Relaxed point defects in Sr2Al2O5 (Ima2)

Each is one defect in a periodic cell, named by the atoms that it adds and removes. Nearby atoms may have rearranged, and its site needn't be the most stable one. Unless it was free, the lattice is the bulk crystal's, which may come from another functional.

One O vacancy (Al20O49Sr20, charge +2), loosely relaxed in r2SCAN:
89
Lattice="-7.4335 2.7735 8.1345 7.4335 2.7735 8.1345 -7.4335 8.3206 -2.7115" pbc="T T T"
O -5.341 8.59 -0.055
O -2.026 3.031 -0.027
Sr -5.754 5.498 0.021
Al -7.446 8.303 0.036
O -0.104 1.562 1.332
O -7.326 6.932 1.39
O -7.534 9.698 1.351
O -3.697 7.317 1.757
O -2.022 5.264 2.601
O -5.291 5.256 2.652
Sr -9.104 8.251 2.74
Sr -5.747 8.356 2.743
Sr -1.706 8.429 2.727
Sr -1.74 2.783 2.798
Al -3.669 5.929 2.823
Al -0.047 5.764 2.89
O 0.105 4.208 3.884
O -7.329 6.906 4.12
O -0.142 7.004 4.145
O -7.533 9.713 4.072
O -3.679 6.546 4.461
O -11.126 10.085 4.464
O -5.323 3.033 5.348
O 2.075 2.503 5.352
Al 0.013 2.741 5.429
O -2.07 3.054 5.351
Sr -5.738 5.471 5.392
O -9.503 8.044 5.399
Al -7.431 8.342 5.417
Al -0.013 8.36 5.446
O -5.363 8.566 5.387
O -2.122 8.628 5.384
Sr -5.747 11.043 5.425
Sr -1.693 11.021 5.437
Al -3.696 2.385 5.544
Al 3.701 3.172 5.535
Sr -1.697 5.492 5.518
Sr 1.683 5.629 5.471
Al -11.137 8.708 5.544
Al -3.723 7.925 5.55
O -7.567 4.07 6.69
O 0.117 4.159 6.726
O -0.108 6.965 6.803
O -7.531 9.682 6.793
O 0.105 9.747 6.79
O -7.324 6.905 6.957
O 3.736 3.789 7.17
O -3.728 7.304 7.185
O -11.162 9.334 7.174
Al -7.475 5.332 7.922
Sr -5.734 2.799 8.143
Sr -1.664 2.836 8.137
O -2.147 5.245 8.069
O -5.408 5.284 8.082
Al 0.026 5.564 8.134
O 2.133 5.84 8.059
Sr -9.166 8.288 8.097
Sr -5.723 8.434 8.114
O -5.321 10.81 8.074
O -2.054 10.854 8.071
Al -7.462 11.099 8.103
O -9.503 11.341 8.068
Sr -1.689 8.378 8.167
Al 3.75 5.162 8.258
Al -3.761 5.925 8.263
Al -11.144 10.708 8.259
Al -3.701 11.478 8.255
O 0.113 4.172 9.46
O -0.102 6.922 9.488
O -7.555 9.608 9.512
O -7.329 12.422 9.477
O 3.717 4.532 9.884
O -3.754 6.533 9.901
O -3.688 12.099 9.887
O -5.432 8.555 10.746
Sr -1.683 5.486 10.827
Sr 1.68 5.591 10.845
Al 0.023 8.297 10.836
O -2.163 8.613 10.78
Sr -5.723 5.433 10.896
Sr -5.733 11.068 10.859
Al -3.777 7.927 10.961
O -0.102 6.928 12.17
O -7.333 12.493 12.197
O -3.768 7.34 12.605
O -2.125 5.27 13.441
Al -0.002 5.514 13.511
Sr -1.7 8.366 13.494
O -5.326 10.828 13.484

One O vacancy (Al20O49Sr20, charge +1, atomic moments summing to 0.3 μB), loosely relaxed in r2SCAN:
89
Lattice="-7.4335 2.7735 8.1345 7.4335 2.7735 8.1345 -7.4335 8.3206 -2.7115" pbc="T T T"
O -2.058 3.021 -0.057
O -5.325 8.6 -0.074
Sr -5.757 5.495 0.007
Al -7.455 8.314 0
O -0.113 1.439 1.326
O -7.325 6.94 1.361
O -3.709 7.336 1.772
O -5.315 5.268 2.644
O -2.061 5.28 2.629
Sr -1.686 2.825 2.739
Al -7.406 5.536 2.696
Sr -9.098 8.255 2.726
Sr -5.761 8.379 2.721
Sr -1.691 8.416 2.729
Al -0.024 5.69 2.827
Al -3.696 5.943 2.835
O 0.101 4.202 4
O -0.105 1.382 4.054
O -7.326 6.913 4.076
O -0.128 6.97 4.114
O -7.535 9.717 4.065
O -3.698 6.533 4.483
O -11.131 10.098 4.479
O 2.076 2.51 5.343
O -2.084 3.053 5.348
Al 0.012 2.767 5.417
O -5.326 3.034 5.351
Sr -5.753 5.478 5.401
O -9.513 8.044 5.373
Al -7.426 8.321 5.412
Al -0.013 8.34 5.433
O -5.356 8.576 5.37
O -2.116 8.605 5.377
Sr -5.761 11.033 5.435
Sr -1.684 11.013 5.426
Al -3.702 2.38 5.548
Al 3.7 3.171 5.538
Sr -1.683 5.487 5.491
Sr 1.674 5.621 5.462
Al -3.729 7.924 5.557
Al -11.137 8.709 5.551
O -7.554 4.103 6.723
O 0.111 4.156 6.759
O -7.329 6.912 6.834
O -0.105 6.955 6.794
O -7.535 9.681 6.788
O 0.101 9.712 6.782
O 3.719 3.764 7.186
O -3.735 7.322 7.2
O -11.14 9.309 7.196
Al -7.457 5.405 7.993
Sr -5.753 2.801 8.142
Sr -1.659 2.837 8.14
O -5.377 5.267 8.067
O -2.129 5.26 8.076
Al 0.025 5.553 8.133
O 2.116 5.832 8.069
Sr -9.112 8.253 8.134
O -5.318 10.802 8.073
O -2.074 10.832 8.066
Al -7.459 11.095 8.12
O -9.51 11.355 8.071
Sr -5.775 8.384 8.158
Sr -1.681 8.375 8.158
Al 3.731 5.149 8.26
Al -3.746 5.93 8.264
Al -11.139 10.703 8.261
Al -3.704 11.481 8.26
O 0.112 4.17 9.479
O -0.097 6.923 9.485
O -7.552 9.69 9.514
O -7.33 12.452 9.482
O 3.722 4.551 9.902
O -3.748 6.535 9.908
O -3.699 12.083 9.903
Sr -5.78 5.475 10.841
Sr -1.675 5.491 10.836
O -5.386 8.589 10.78
O -2.134 8.601 10.774
Sr 1.676 5.597 10.851
Sr -5.749 11.061 10.86
Al -3.751 7.931 10.971
O -0.098 6.936 12.179
O -7.337 12.492 12.196
O -3.745 7.347 12.619
O -2.12 5.276 13.459
Al 0 5.531 13.526
Sr -1.679 8.377 13.51
O -5.327 10.829 13.493

One Sr vacancy (Al20O50Sr19, charge -2), loosely relaxed in r2SCAN:
89
Lattice="-7.4335 2.7735 8.1345 7.4335 2.7735 8.1345 -7.4335 8.3206 -2.7115" pbc="T T T"
O -2.585 3.352 -0.233
Al -7.022 8.355 -0.108
Sr -5.698 5.388 0.116
O -5.228 8.698 0.128
O -7.536 9.672 1.287
O -0.025 1.41 1.36
O -7.265 6.932 1.386
O -3.648 7.302 1.794
Sr -1.652 2.83 2.637
O -5.02 5.072 2.612
O -1.928 5.311 2.65
Sr -9.119 8.299 2.567
Al -3.554 5.921 2.844
Sr -5.712 8.415 2.784
Sr -1.594 8.365 2.78
O 0.108 4.17 4.022
O -7.388 6.964 4.046
O -7.648 9.69 4.038
O -0.005 6.881 4.051
O -11.145 10.045 4.394
O -3.614 6.565 4.478
O -2.109 3.047 5.259
O -5.275 3.145 5.254
Sr -5.741 5.573 5.326
O -5.066 8.757 5.268
O 1.869 2.609 5.424
Al -0.05 2.776 5.394
Sr -1.604 5.515 5.43
O -9.593 8.058 5.367
Al -7.722 8.311 5.368
O -1.894 8.543 5.391
Sr -5.871 11.023 5.408
Al -3.725 2.387 5.519
Sr 1.623 5.575 5.456
Al -3.548 7.978 5.546
Al 0.172 8.386 5.466
Sr -1.532 10.989 5.495
Al 3.53 3.122 5.572
Al -11.228 8.782 5.566
O -7.324 6.939 6.72
O -7.587 9.658 6.704
O -0.005 4.122 6.766
O -7.52 4.17 6.767
O -0.056 6.946 6.794
O 0.225 9.7 6.861
O 3.717 3.708 7.214
O -3.65 7.371 7.19
O -11.164 9.344 7.217
O -2.482 10.579 7.898
O -5.254 5.349 8.008
O -2.06 5.299 8.032
Sr -5.769 8.41 8.031
O -5.528 10.909 8.048
Sr -1.765 2.851 8.149
Al -7.046 5.386 8.119
O 1.873 5.647 8.11
Sr -9.091 8.253 8.14
Sr -1.589 8.413 8.095
Al -7.459 11.103 8.127
O -9.454 11.305 8.085
Al -0.071 5.524 8.16
Al -3.887 11.49 8.201
Al 3.529 5.12 8.254
Al -3.656 5.977 8.256
Al -11.091 10.706 8.304
O -7.27 6.872 9.419
O 0.001 4.163 9.518
O -0.166 6.942 9.548
O -7.508 9.711 9.47
O -3.769 12.094 9.844
O 3.673 4.597 9.909
O -3.637 6.5 9.928
O -5.268 8.579 10.697
Al -7.445 8.314 10.81
O -2.107 8.628 10.805
Sr -5.725 5.55 10.889
Sr 1.6 5.617 10.851
Al -0.246 8.341 10.864
Sr -5.73 10.981 10.878
Sr -1.681 5.429 11.039
Al -3.691 7.904 10.974
O -0.129 7.016 12.226
O -7.245 12.487 12.216
O 0.135 4.202 12.304
O -3.749 7.3 12.627
O -2.623 4.876 13.3
O -5.334 10.747 13.524
Al 0.391 5.549 13.725
Sr -1.73 8.368 13.716

One Sr vacancy (Al20O50Sr19, charge -1, atomic moments summing to 0.9 μB), loosely relaxed in r2SCAN:
89
Lattice="-7.4335 2.7735 8.1345 7.4335 2.7735 8.1345 -7.4335 8.3206 -2.7115" pbc="T T T"
O -2.446 3.226 -0.141
Al -7.014 8.385 -0.105
Sr -5.702 5.408 0.063
O -5.226 8.7 0.087
O -7.261 6.969 1.288
O -7.524 9.676 1.276
O -0.034 1.404 1.358
O -3.679 7.295 1.771
Sr -9.118 8.272 2.545
Sr -1.671 2.807 2.616
O -2.029 5.269 2.639
O -5.25 5.236 2.671
Al -3.65 5.926 2.841
Sr -5.704 8.429 2.794
Sr -1.642 8.357 2.755
O 0.088 4.185 4.017
O -7.357 6.958 4.02
O -7.642 9.677 4.036
O -0.034 6.898 4.053
O -11.155 10.046 4.4
O -3.618 6.579 4.467
O -5.247 3.169 5.244
O -2.085 3.023 5.285
O -9.614 8.019 5.344
O -5.004 8.806 5.257
O 1.875 2.61 5.393
Al -0.054 2.77 5.387
Sr -1.63 5.487 5.423
Sr -5.71 5.608 5.375
Al -7.763 8.298 5.362
Al 0.119 8.309 5.446
O -1.862 8.538 5.381
Sr -5.866 11.018 5.416
Al -3.713 2.379 5.523
Sr 1.632 5.561 5.455
Al -3.52 7.989 5.536
Sr -1.586 11.009 5.456
Al 3.535 3.128 5.574
Al -11.24 8.77 5.55
O -7.334 6.94 6.71
O -7.605 9.649 6.705
O 0.012 4.13 6.778
O -7.503 4.172 6.776
O -0.077 6.95 6.803
O 0.227 9.72 6.803
O 3.67 3.728 7.21
O -3.645 7.351 7.168
O -11.142 9.322 7.207
O -2.478 10.576 7.908
O -5.274 5.388 8.027
Sr -5.761 8.402 8.027
Sr -1.764 2.852 8.14
O -2.058 5.291 8.053
Al -7.067 5.414 8.122
O 1.908 5.704 8.115
Sr -9.101 8.217 8.149
Sr -1.621 8.394 8.134
O -5.542 10.887 8.073
Al -7.467 11.064 8.121
O -9.457 11.32 8.099
Al -0.062 5.53 8.163
Al -3.897 11.473 8.21
Al 3.55 5.122 8.262
Al -3.654 5.975 8.259
Al -11.096 10.7 8.28
O -7.28 6.879 9.428
O 0.022 4.168 9.544
O -7.534 9.693 9.478
O -0.133 6.938 9.554
O -7.289 12.521 9.64
O -3.77 12.093 9.847
O 3.639 4.581 9.918
O -3.631 6.512 9.925
O -5.266 8.576 10.708
Al -7.454 8.303 10.801
O -2.051 8.591 10.817
Sr -5.714 5.567 10.88
Sr 1.619 5.625 10.855
Al -0.098 8.311 10.876
Sr -5.718 10.969 10.883
Sr -1.674 5.447 11.039
Al -3.669 7.915 10.976
O -7.224 12.518 12.224
O -0.09 6.967 12.276
O -3.742 7.3 12.623
O -2.54 4.943 13.393
O -5.357 10.738 13.538
Al 0.412 5.624 13.687
Sr -1.717 8.338 13.687

One Al vacancy (Al19O50Sr20, charge -3), loosely relaxed in r2SCAN:
89
Lattice="-7.4335 2.7735 8.1345 7.4335 2.7735 8.1345 -7.4335 8.3206 -2.7115" pbc="T T T"
O -2.777 3.599 -0.338
Sr -5.759 5.374 0.097
O -0.16 1.684 1.196
O -7.284 6.669 1.559
O -3.8 7.319 1.684
O -4.851 4.853 2.508
O -1.869 5.46 2.636
Sr -8.982 8.325 2.647
Sr -5.843 8.313 2.665
Sr -1.641 8.341 2.71
Sr -1.632 2.932 2.78
Al -3.555 5.915 2.755
O 0.169 4.259 4.096
O -7.325 6.905 4.147
O -0.056 6.98 4.12
O -7.47 9.721 4.1
O -0.121 1.59 4.212
O -3.733 6.598 4.353
O -11.198 10.079 4.452
O -2.466 3.305 5.233
O -5.504 2.929 5.326
Sr -5.734 5.404 5.309
O -2.079 8.544 5.283
O -5.28 8.624 5.341
Sr -1.69 5.495 5.427
O -9.329 8.228 5.403
Al -7.385 8.325 5.434
Al -0.226 8.293 5.399
Sr -9.095 11.071 5.413
Al -3.86 2.373 5.523
O 2.113 2.513 5.47
Al 0.241 2.787 5.471
Sr 1.668 5.593 5.508
Al -3.697 7.918 5.51
Al -11.007 8.691 5.54
Sr -5.768 11.041 5.495
Al 3.732 3.163 5.631
Sr -13.221 11.111 5.689
Sr -1.618 11.06 5.664
O -7.568 4.184 6.733
O 0.187 9.444 6.68
O 0.034 4.061 6.77
O -0.168 6.829 6.802
O -7.237 6.929 6.799
O -7.399 9.65 6.792
O -3.649 7.196 7.082
O -11.232 9.373 7.138
O 3.755 3.806 7.258
O -2.97 10.218 7.682
O -5.288 5.239 7.95
O -2.124 5.166 8.103
Al -7.098 5.6 8.063
Sr -1.586 8.402 8.139
Sr -5.572 8.531 8.15
O -5.577 11.099 8.125
Al -0.12 5.475 8.177
O 1.821 5.601 8.179
Al -3.696 5.903 8.248
Sr -8.979 8.326 8.159
Al -10.941 10.712 8.205
O -9.261 11.064 8.167
Al -7.418 11.097 8.181
Al -3.911 11.509 8.233
Al 3.522 5.219 8.299
O -7.183 7.042 9.44
O -0.041 4.106 9.489
O -7.386 9.761 9.549
O -0.291 6.811 9.57
O -3.74 6.69 9.804
O 3.792 4.595 9.923
O -3.66 12.04 9.887
O -4.39 3.744 10.419
Al -7.321 8.384 10.836
O -5.332 8.646 10.823
Sr -1.861 5.298 10.875
Sr -5.847 5.485 10.863
Sr 1.519 5.545 10.852
Al -0.353 8.243 10.905
O -2.174 8.681 10.894
Al -3.756 7.945 11.013
Sr -5.746 11.084 10.981
O -0.226 6.958 12.201
O -7.36 12.496 12.229
O -0.012 4.181 12.25
O -3.713 7.248 12.611
O -4.896 10.471 13.32
O -2.161 5.184 13.532
Al -0.044 5.531 13.599
Sr -1.754 8.486 13.715

One interstitial O atom (Al20O51Sr20, charge -2), loosely relaxed in r2SCAN:
91
Lattice="-7.4335 2.7735 8.1345 7.4335 2.7735 8.1345 -7.4335 8.3206 -2.7115" pbc="T T T"
O -2.125 3.097 -0.09
Sr -5.744 5.524 0.008
Al -7.478 8.313 -0.002
O -5.32 8.564 -0.037
O -7.368 6.949 1.34
O -7.515 9.663 1.337
O -0.138 1.388 1.353
O -3.721 7.003 1.652
O -5.5 5.356 2.62
O -1.943 5.357 2.621
Al -7.411 5.545 2.69
Al -0.031 5.546 2.691
Sr -5.682 8.248 2.705
Sr -1.762 8.248 2.704
Sr -9.115 8.346 2.741
Sr -1.727 2.874 2.799
Al -3.721 5.612 2.975
O -3.721 4.022 4.087
O 0.151 4.155 4.06
O -7.308 6.912 4.076
O -0.135 6.913 4.076
O -7.416 9.668 4.086
O -3.721 6.689 4.377
O -11.155 10.177 4.352
O 2.129 2.431 5.33
Al -3.718 2.62 5.345
O -9.556 8.068 5.285
Al 0.035 2.717 5.431
Sr -5.733 5.362 5.391
Sr -1.707 5.362 5.393
Sr 1.656 5.649 5.401
Al -7.323 8.309 5.414
Al -0.119 8.31 5.414
O -5.332 8.604 5.444
O -2.112 8.603 5.444
Al -11.156 8.779 5.428
Sr -5.738 11.038 5.447
Sr -1.703 11.04 5.448
O -5.574 2.855 5.498
O -1.862 2.856 5.496
Al 3.715 3.151 5.52
Al -3.722 7.922 5.577
O -7.62 4.155 6.788
O 0.18 4.155 6.788
O -7.308 6.932 6.764
O -0.134 6.934 6.765
O -7.53 9.687 6.783
O 0.088 9.687 6.785
O -11.155 9.356 7.067
O 3.713 3.781 7.151
O -3.723 7.293 7.209
O 2.115 5.869 8.045
Sr -5.791 2.778 8.102
Sr -1.651 2.779 8.099
O -5.323 5.211 8.052
O -2.123 5.21 8.052
Al -7.472 5.542 8.119
Al 0.028 5.541 8.119
Sr -9.131 8.299 8.141
O -5.329 10.801 8.065
O -2.114 10.8 8.065
Al -7.404 11.086 8.132
O -9.554 11.336 8.096
Al 3.712 5.169 8.222
Sr -5.769 8.369 8.162
Sr -1.676 8.369 8.161
Al -3.721 11.488 8.24
Al -3.723 5.897 8.265
Al -11.154 10.629 8.257
O 0.128 4.161 9.488
O -7.311 6.902 9.466
O -0.134 6.901 9.464
O -7.507 9.723 9.476
O -7.361 12.436 9.471
O 3.712 4.496 9.822
O -3.721 12.196 9.823
O -3.722 6.514 9.909
Sr -5.79 5.439 10.845
Sr -1.654 5.44 10.845
O -5.317 8.625 10.766
O -2.122 8.625 10.768
Sr 1.716 5.649 10.935
Sr -5.759 11.118 10.877
Al -3.72 7.926 10.964
O -0.16 6.928 12.195
O -7.459 12.442 12.221
O -3.721 7.333 12.611
O -5.322 10.842 13.42
O -2.136 5.201 13.464
Sr -1.667 8.422 13.537
Al -0.037 5.491 13.566

One interstitial O atom (Al20O51Sr20, charge -1, atomic moments summing to 0.9 μB), relaxed in r2SCAN:
91
Lattice="-7.4335 2.7735 8.1345 7.4335 2.7735 8.1345 -7.4335 8.3206 -2.7115" pbc="T T T"
O -2.121 3.086 -0.076
Sr -5.743 5.516 0
Al -7.452 8.307 0.001
O -5.322 8.563 -0.022
O -7.345 6.934 1.348
O -7.514 9.661 1.338
O -0.124 1.384 1.352
O -3.721 6.977 1.64
O -5.48 5.318 2.658
O -1.962 5.318 2.659
Al -0.021 5.537 2.698
Sr -9.109 8.321 2.726
Sr -5.691 8.262 2.714
Sr -1.753 8.261 2.715
Sr -1.7 2.827 2.758
Al -3.721 5.644 2.964
O -3.721 4.013 4.119
O 0.141 4.151 4.063
O -7.313 6.917 4.075
O -0.13 6.917 4.074
O -7.452 9.688 4.078
O -11.155 10.182 4.34
O -3.721 6.695 4.375
O 2.119 2.439 5.334
O -9.554 8.075 5.278
Al -3.72 2.585 5.359
Al 0.051 2.728 5.422
Sr -5.754 5.416 5.417
Sr -1.688 5.416 5.418
Sr 1.663 5.647 5.404
Al -7.353 8.315 5.413
Al -0.087 8.315 5.413
O -5.343 8.608 5.425
O -2.1 8.608 5.425
Al -11.155 8.779 5.422
O -5.552 2.889 5.467
O -1.888 2.888 5.467
Al 3.713 3.151 5.523
Sr -5.746 11.042 5.453
Sr -1.696 11.044 5.452
Al -3.721 7.94 5.567
O -7.61 4.157 6.783
O 0.168 4.157 6.784
O -7.324 6.937 6.765
O -0.119 6.938 6.766
O -7.543 9.689 6.783
O 0.1 9.689 6.784
O -11.155 9.375 7.053
O 3.712 3.779 7.152
O -3.721 7.302 7.195
O -5.324 5.223 8.045
O -2.121 5.221 8.045
Sr -5.788 2.796 8.125
Sr -1.654 2.795 8.124
Al -7.474 5.543 8.118
Al 0.031 5.543 8.118
O 2.112 5.859 8.059
Sr -9.134 8.288 8.134
O -5.336 10.798 8.078
O -2.107 10.798 8.077
Al -7.428 11.08 8.136
O -9.551 11.334 8.113
Al 3.712 5.16 8.226
Sr -5.778 8.364 8.157
Sr -1.665 8.363 8.156
Al -3.721 11.477 8.246
Al -3.722 5.908 8.256
Al -11.154 10.631 8.256
O 0.114 4.158 9.487
O -7.323 6.897 9.472
O -0.12 6.897 9.472
O -7.532 9.707 9.483
O -7.363 12.434 9.473
O 3.712 4.483 9.825
O -3.721 12.183 9.831
O -3.721 6.522 9.899
Sr -5.779 5.446 10.84
Sr -1.663 5.446 10.841
Al 0.013 8.31 10.832
O -5.327 8.612 10.771
O -2.113 8.613 10.771
Sr 1.692 5.601 10.894
Sr -5.766 11.094 10.859
Al -3.72 7.924 10.963
O -0.15 6.924 12.197
O -7.424 12.462 12.212
O -3.721 7.326 12.607
O -5.325 10.85 13.413
O -2.128 5.21 13.469
Sr -1.672 8.421 13.539
Al -0.058 5.502 13.556

One interstitial Sr atom (Al20O50Sr21, charge +2), loosely relaxed in r2SCAN:
91
Lattice="-7.4335 2.7735 8.1345 7.4335 2.7735 8.1345 -7.4335 8.3206 -2.7115" pbc="T T T"
O -5.335 8.547 -0.118
O -2.09 2.988 -0.029
Al -7.303 8.28 -0.034
O 0.019 1.364 1.296
O -7.347 6.931 1.338
O -7.479 9.69 1.333
O -3.715 7.641 1.851
Sr -1.367 2.72 2.526
O -5.213 5.274 2.544
O -2.22 5.266 2.548
Al -3.714 6.191 2.727
Sr -9.078 8.252 2.666
Sr -5.828 8.402 2.756
Sr -1.607 8.413 2.757
Sr -3.727 3.747 3.641
O 0.116 4.155 4.029
O -7.39 6.904 4.046
O -0.05 6.902 4.044
O -7.575 9.714 4.042
O -3.716 6.472 4.465
O -11.159 10.075 4.684
O -5.338 8.57 5.307
O -2.094 8.571 5.309
O 2.082 2.526 5.395
Al 0.093 2.775 5.403
O -5.262 3.039 5.388
O -2.228 3.065 5.397
Sr -5.833 5.546 5.408
Sr -1.602 5.54 5.411
O -9.533 8.02 5.4
Al -7.527 8.309 5.409
Al 0.078 8.307 5.41
Sr -5.804 11.01 5.427
Sr -1.634 11.016 5.42
Sr 1.697 5.588 5.476
Al -3.716 7.919 5.503
Al 3.716 3.162 5.607
Al -11.154 8.644 5.685
Al -3.736 2.221 5.769
O -7.509 4.148 6.739
O 0.079 4.142 6.734
O -7.315 6.931 6.761
O -0.123 6.932 6.762
O -7.561 9.677 6.758
O 0.119 9.679 6.761
O -3.719 7.35 7.153
O 3.711 3.738 7.271
O -11.154 9.158 7.367
O -5.323 5.28 8.008
O -2.109 5.282 8.007
O -5.322 10.9 8.014
O -2.113 10.908 8.017
O -9.54 11.325 8.012
Sr -5.772 2.832 8.12
Sr -1.67 2.835 8.105
Al -7.27 5.532 8.072
Al -0.16 5.532 8.071
O 2.071 5.755 8.11
Sr -5.741 8.441 8.069
Sr -1.698 8.441 8.071
Al -7.578 11.052 8.096
Al -3.716 5.962 8.209
Sr -9.056 8.176 8.158
Sr 1.615 8.177 8.159
Al 3.71 5.151 8.332
Al -11.153 10.672 8.255
Al -3.719 11.554 8.285
O -0.025 4.135 9.428
O -7.219 6.914 9.464
O -0.22 6.917 9.466
O -7.529 9.703 9.47
O -7.392 12.459 9.464
O -3.717 6.557 9.857
O -3.723 12.041 9.988
O 3.712 4.77 10.085
Sr 1.358 5.493 10.658
Al -7.252 8.325 10.816
Al -0.192 8.326 10.818
O -5.325 8.593 10.771
O -2.115 8.599 10.773
Sr -5.797 11.017 10.798
Sr -5.659 5.459 10.87
Sr -1.777 5.462 10.877
Al -3.719 7.92 10.964
O -0.115 6.934 12.163
O -7.292 12.485 12.18
O -3.72 7.277 12.597
O -2.083 5.303 13.533
Al -0.055 5.551 13.539
O -5.34 10.79 13.537
Sr -1.702 8.356 13.614

One interstitial Al atom (Al21O50Sr20, charge +3), loosely relaxed in r2SCAN:
91
Lattice="-7.4335 2.7735 8.1345 7.4335 2.7735 8.1345 -7.4335 8.3206 -2.7115" pbc="T T T"
O -5.303 8.53 -0.093
Al -7.201 8.277 -0.017
O -2.085 2.969 0.054
Sr -5.794 5.371 0.064
O 0.108 1.358 1.288
O -7.291 6.894 1.368
O -7.356 9.663 1.357
O -3.722 7.309 1.734
Sr -1.296 2.701 2.595
Sr -9.001 8.266 2.675
O -4.985 4.852 2.761
O -2.445 4.862 2.78
Al -3.721 6.023 2.815
Sr -5.745 8.353 2.802
Sr -1.701 8.352 2.804
Al -3.718 3.689 3.503
O 0.265 4.136 4.045
O -7.351 6.868 4.044
O -0.096 6.867 4.048
O -7.541 9.741 4.029
O -3.729 6.653 4.418
O -11.158 10.158 4.49
O -4.966 3.174 4.803
O -2.46 3.155 4.805
Sr -5.812 5.467 5.348
Sr -1.64 5.467 5.349
O -9.515 8.075 5.319
Al 0.306 2.756 5.401
Al -7.468 8.316 5.421
Al 0.023 8.314 5.423
O -5.374 8.618 5.367
O -2.078 8.618 5.368
Al -3.721 2.2 5.526
O 2.145 2.496 5.461
Sr 1.688 5.646 5.539
Al -3.726 7.994 5.548
Al -11.157 8.693 5.524
Sr -5.838 11.058 5.484
Sr -1.609 11.055 5.484
Al 3.71 3.227 5.704
O -7.482 4.116 6.706
O 0.032 4.118 6.708
O -7.315 6.931 6.776
O -0.133 6.93 6.777
O -7.599 9.679 6.787
O 0.151 9.677 6.788
O -3.724 7.407 7.183
O -11.157 9.176 7.207
O 3.712 3.763 7.397
O -5.298 5.258 7.974
O -2.15 5.258 7.975
O -5.317 11.008 7.982
O -2.127 11.009 7.985
O -9.578 11.306 8.04
Sr -5.768 2.788 8.11
Sr -1.681 2.788 8.112
Al -7.201 5.534 8.08
Al -0.247 5.534 8.081
Sr -5.746 8.507 8.072
Sr -1.701 8.506 8.071
Al -7.68 11.053 8.116
O 2.075 5.741 8.189
Al -3.724 5.997 8.2
Sr -9.085 8.149 8.193
Al -11.157 10.596 8.207
Al -3.723 11.621 8.369
Al 3.711 5.193 8.478
O -0.121 4.134 9.424
O -7.166 6.932 9.482
O -0.282 6.932 9.483
O -7.589 9.67 9.503
O -7.523 12.44 9.493
O -3.724 6.599 9.855
O -3.728 11.772 10.118
O 3.712 5.037 10.391
Sr 1.285 5.477 10.73
Sr -1.841 5.431 10.848
Al -7.113 8.295 10.846
Al -0.339 8.298 10.843
O -5.305 8.644 10.783
O -2.145 8.644 10.783
Sr -5.882 11.037 10.813
Sr -5.606 5.429 10.851
Al -3.725 7.942 10.998
O -0.277 6.911 12.179
O -7.342 12.513 12.165
O -3.723 7.31 12.65
Al -0.326 5.529 13.537
O -5.365 10.847 13.454
O -2.16 5.267 13.593
Sr -1.702 8.422 13.672

O in place of one Sr atom (Al20O51Sr19, charge -2), loosely relaxed in r2SCAN:
90
Lattice="-7.4335 2.7735 8.1345 7.4335 2.7735 8.1345 -7.4335 8.3206 -2.7115" pbc="T T T"
O -2.099 2.965 -0.053
Al -7.112 8.313 -0.117
Sr -5.734 5.445 0.044
O -5.308 8.64 0.088
O -7.284 6.949 1.344
O -0.172 1.379 1.418
O -7.557 9.678 1.351
O -3.698 7.315 1.782
Sr -9.127 8.212 2.603
O -2.118 5.247 2.663
O -5.326 5.273 2.661
Al -7.404 5.532 2.716
Al -0.113 5.512 2.68
Sr -1.717 2.766 2.77
Sr -5.772 8.397 2.772
Sr -1.64 8.378 2.765
Al -3.721 5.942 2.862
O 0.064 4.167 4.038
O -0.053 6.872 4.035
O -7.356 6.925 4.056
O -7.643 9.691 4.068
O -11.123 10.024 4.405
O -3.724 6.524 4.508
O -5.31 3.073 5.22
O -2.137 3.096 5.347
O 1.919 2.566 5.402
Al -0.027 2.762 5.415
Sr -1.638 5.541 5.442
Sr 1.63 5.564 5.421
O -9.607 7.993 5.372
Al -7.661 8.299 5.399
Al 0.236 8.378 5.43
O -5.27 8.634 5.366
O -2.079 8.553 5.359
Sr -1.548 10.938 5.441
Sr -5.837 10.997 5.431
Al -3.74 2.385 5.55
Al 3.573 3.121 5.549
Sr -5.763 5.515 5.532
Al -3.688 7.935 5.569
Al -11.211 8.76 5.551
O -7.569 4.14 6.747
O -7.433 6.958 6.745
O -7.629 9.68 6.747
O 0.07 4.135 6.776
O -0.021 6.951 6.761
O 0.176 9.66 6.815
O 3.711 3.681 7.204
O -3.715 7.283 7.207
O -11.16 9.305 7.218
O -4.593 4.554 7.746
O 2.128 5.794 8.046
O -2.412 10.575 7.983
O -9.522 11.358 8.041
Sr -1.759 2.894 8.135
Al -7.563 5.436 8.146
O -1.904 5.405 8.093
Al -0.021 5.55 8.14
Sr -9.139 8.222 8.14
Sr -5.809 8.349 8.087
Sr -1.607 8.367 8.095
O -5.491 10.831 8.075
Al -7.452 11.079 8.121
O -5.606 5.589 8.207
Al -3.858 11.443 8.229
Al 3.714 5.071 8.255
Al -3.567 5.907 8.277
Al -11.142 10.712 8.272
O 0.101 4.165 9.496
O -7.404 6.902 9.478
O -0.049 6.924 9.513
O -7.585 9.671 9.47
O -7.297 12.458 9.525
O -3.741 12.11 9.848
O 3.665 4.541 9.912
O -3.671 6.395 9.954
O -5.253 8.555 10.669
Sr -5.808 5.51 10.833
Sr 1.652 5.609 10.844
O -2.065 8.518 10.787
Sr -5.744 10.955 10.835
Al -3.681 7.853 10.95
Sr -1.622 5.458 10.986
O -0.066 6.945 12.232
O -7.271 12.44 12.174
O -3.76 7.309 12.624
O -2.451 5.009 13.354
Sr -1.677 8.316 13.539
O -5.328 10.746 13.489
Al 0.35 5.535 13.68
